Relaxed structures from a DFT study of these cases:
- bulk polar (Pca21) Hf0.5Zr0.5O2; ordered alloy, stress-free
- bulk fcc Rh; stress-free
- a shorted capacitor of polar (Pca21) Hf0.5Zr0.5O2 (001) between Rh(111) electrodes; 8 cation planes thick, ordered alloy, fcc Rh strained to fit the film, abrupt single-domain model

They can include metastable forms, forms that only their symmetry keeps from distorting, and reference structures, such as a clean host or a free molecule. Many lattices were held, and may come from another functional. Learned potentials proposed many of the starting structures, and made any amorphous part.

A periodic stack of film and electrode (24 Hf, 96 O, 65 Rh and 24 Zr atoms), relaxed in r2SCAN+rVV10 with its third lattice vector free:
209
Lattice="5.2469 5.0351 0 -5.2423 10.0702 0 -3.6888 1.4924 31.7851" pbc="T T T"
O -1.743 5.736 0.468
O -1.797 10.766 0.546
O 0.799 1.314 0.615
O 3.449 5.741 0.642
O 0.819 11.412 0.635
O 0.82 6.379 0.937
O -1.144 3.356 0.984
O 1.478 3.784 1.135
O -3.794 8.806 1.215
O 1.426 8.762 1.239
O -1.151 13.396 1.244
O -1.144 8.401 1.29
Hf 0.209 2.391 2.375
Zr -2.352 4.78 2.397
Zr 2.855 4.78 2.49
Zr -2.384 9.823 2.486
Hf 0.258 12.458 2.485
Hf 0.249 7.485 2.61
O -3.203 6.488 3.099
O -3.249 11.538 3.1
O -0.61 0.715 3.155
O -0.643 5.76 3.178
O 2.01 6.474 3.24
O -0.614 10.782 3.168
O -1.322 3.384 3.631
O 1.261 3.781 3.673
O -3.951 8.824 3.727
O -1.315 13.472 3.735
O -1.314 8.452 3.777
O 1.322 8.883 3.759
Hf -0.093 4.762 4.974
Zr -2.716 7.453 5.026
Zr 2.544 7.473 5.026
Hf -5.345 9.788 5.005
Hf -0.099 9.8 5.036
Zr -2.733 12.492 4.993
O -1.865 5.726 5.66
O 3.392 5.736 5.671
O 0.741 6.486 5.669
O -1.872 10.768 5.652
O -4.492 11.504 5.676
O 0.749 11.523 5.668
O -1.139 3.396 6.228
O 1.452 3.809 6.232
O -1.158 8.424 6.28
O -3.798 8.839 6.261
O 1.445 8.841 6.276
O -1.153 13.455 6.26
Hf 0.245 2.434 7.518
Zr -2.378 4.785 7.539
Zr 2.867 4.775 7.533
Hf 0.244 7.472 7.539
Zr -2.385 9.812 7.544
Hf 0.241 12.512 7.535
O -0.601 0.72 8.199
O -0.6 5.753 8.2
O -3.228 6.518 8.164
O 2.018 6.512 8.165
O -0.598 10.785 8.187
O -3.229 11.552 8.169
O -1.3 3.391 8.773
O 1.296 3.813 8.778
O -1.301 8.431 8.795
O 1.301 8.849 8.795
O -3.946 8.85 8.791
O -1.298 13.465 8.788
Hf -0.104 4.761 10.051
Zr -2.723 7.464 10.069
Zr 2.525 7.464 10.058
Hf -5.346 9.801 10.056
Hf -0.101 9.798 10.058
Zr -2.724 12.498 10.061
O -1.888 5.708 10.668
O 3.361 5.713 10.678
O 0.734 6.495 10.693
O -1.889 10.747 10.668
O -4.512 11.535 10.701
O 0.729 11.54 10.688
O -1.165 3.383 11.317
O 1.436 3.818 11.315
O -1.164 8.419 11.319
O 1.438 8.845 11.316
O -3.81 8.856 11.321
O -1.161 13.455 11.319
Hf 0.254 2.437 12.57
Zr -2.378 4.781 12.581
Zr 2.872 4.776 12.576
Hf -4.995 7.47 12.568
Hf 0.247 7.457 12.561
Zr -2.374 9.828 12.584
O 2.054 6.547 13.147
O -3.183 6.569 13.115
O -0.548 10.729 13.138
O -3.183 11.607 13.14
O -0.56 5.688 13.152
O -5.805 10.748 13.173
O -1.275 8.395 13.847
O 1.316 8.86 13.843
O -1.284 3.353 13.86
O 1.319 3.833 13.863
O -3.92 8.868 13.859
O -1.27 13.454 13.859
Hf -0.151 4.737 15.078
Zr -2.744 7.462 15.072
Zr 2.487 7.455 15.075
Hf -5.351 9.822 15.073
Hf -0.13 9.774 15.057
Zr -2.729 12.533 15.102
O -1.958 10.679 15.45
O -2.01 5.604 15.473
O -4.592 6.566 15.504
O 0.617 6.553 15.517
O 3.312 5.674 15.565
O -4.566 11.639 15.552
O 1.359 3.928 16.418
O -1.273 8.391 16.404
O 1.322 8.823 16.396
O -3.885 8.9 16.419
O -1.191 13.464 16.406
O -1.272 3.316 16.455
Zr -2.487 4.818 17.489
Hf 0.169 7.34 17.465
Hf -5.005 7.361 17.455
Zr -2.398 9.933 17.459
Hf -4.952 12.503 17.5
Zr -2.331 14.905 17.539
O -2.941 11.893 17.643
O -3.092 6.734 17.737
O -0.426 10.526 17.721
O -0.59 5.493 17.774
O 2.017 6.606 17.842
O -5.632 10.657 17.83
Rh -2.348 12.136 19.705
Rh -3.509 4.006 19.949
Rh -0.989 5.223 19.855
Rh -3.085 6.749 19.883
Rh -0.291 10.583 19.873
Rh -4.797 10.909 19.9
Rh -1.47 2.531 19.976
Rh 1.419 6.391 19.953
Rh -0.678 7.927 19.987
Rh -5.141 8.284 19.995
Rh -2.731 9.39 20.005
Rh -4.299 13.689 20.008
Rh -1.901 14.79 20.128
Rh -1.985 3.948 22.132
Rh 0.452 5.115 22.136
Rh -4.032 5.473 22.101
Rh -1.601 6.616 22.126
Rh -3.247 10.884 22.087
Rh -0.828 12.028 22.078
Rh 0.815 7.776 22.175
Rh -3.631 8.141 22.173
Rh -1.2 9.361 22.18
Rh -7.63 11.293 22.216
Rh -5.248 12.421 22.152
Rh -2.832 13.558 22.187
Rh -5.627 9.719 22.262
Rh -0.476 3.818 24.33
Rh -2.5 5.362 24.327
Rh -4.527 6.909 24.341
Rh -2.091 8.084 24.349
Rh -1.7 10.795 24.317
Rh -2.894 2.668 24.38
Rh -0.076 6.53 24.354
Rh -6.553 8.446 24.371
Rh 0.322 9.253 24.351
Rh -4.118 9.628 24.402
Rh -6.131 11.183 24.372
Rh -3.71 12.332 24.358
Rh -3.306 15.054 24.377
Rh -3.403 4.111 26.495
Rh -0.994 5.274 26.533
Rh -3.004 6.807 26.505
Rh -2.595 9.533 26.517
Rh -4.211 13.804 26.544
Rh 1.436 6.433 26.563
Rh -0.571 8.016 26.573
Rh -4.998 8.364 26.577
Rh -7.014 9.929 26.564
Rh -0.161 10.708 26.574
Rh -4.58 11.118 26.577
Rh -2.185 12.281 26.599
Rh -6.649 12.617 26.651
Rh 0.472 5.146 28.662
Rh -1.477 6.748 28.679
Rh -5.901 7.134 28.707
Rh 0.922 7.855 28.718
Rh -3.526 8.188 28.742
Rh -5.437 9.84 28.687
Rh -5.101 12.544 28.736
Rh -1.937 3.937 28.78
Rh -3.958 5.491 28.794
Rh -1.079 9.443 28.768
Rh -3.072 11.026 28.753
Rh -7.514 11.352 28.849
Rh -2.674 13.721 28.876
O -2.372 7.497 30.401
O -2.835 4.811 30.471
O -7.769 10.043 30.491
O -2.211 10.356 30.527
O 0.047 5.126 30.615
O -5.006 9.945 30.637
Zr -1.177 3.893 31.697
Hf -3.627 6.299 31.699
Zr -1.322 8.822 31.746
Zr -6.374 8.984 31.777
Hf -3.744 11.174 31.775
Hf -3.793 16.183 31.779
